Relaxed crystal structures

Tl3BiTe (P21/m), relaxed in r2SCAN+rVV10:
{"group": "P2_1/m", "cell": {"a": 7.176, "b": 4.598, "c": 10.287, "beta": 93.34}, "sites": [["Tl", "2e", -0.0054, 0.25, 0.1416], ["Tl", "2e", 0.2372, 0.25, 0.5619], ["Tl", "2e", 0.4919, 0.25, 0.2712], ["Bi", "2e", 0.3644, 0.25, 0.9596], ["Te", "2e", 0.8308, 0.25, 0.6686]]}

Bi2Cd3Al2Te3 (R3m), relaxed in r2SCAN+rVV10:
{"group": "R3m", "cell": {"a": 4.534, "c": 56.209}, "sites": [["Cd", "3a", 0, 0, 0], ["Cd", "3a", 0, 0, 0.7993], ["Cd", "3a", 0, 0, 0.5982], ["Al", "3a", 0, 0, 0.3993], ["Al", "3a", 0, 0, 0.1986], ["Bi", "3a", 0, 0, 0.0508], ["Bi", "3a", 0, 0, 0.8501], ["Te", "3a", 0, 0, 0.4468], ["Te", "3a", 0, 0, 0.2461], ["Te", "3a", 0, 0, 0.6475]]}

BiAlTe (Pnma), relaxed in r2SCAN+rVV10:
{"group": "Pnma", "cell": {"a": 16.768, "b": 4.222, "c": 5.414}, "sites": [["Bi", "4c", 0.036, 0.25, 0.166], ["Al", "4c", 0.1725, 0.25, 0.8812], ["Te", "4c", 0.3197, 0.25, 0.0719]]}
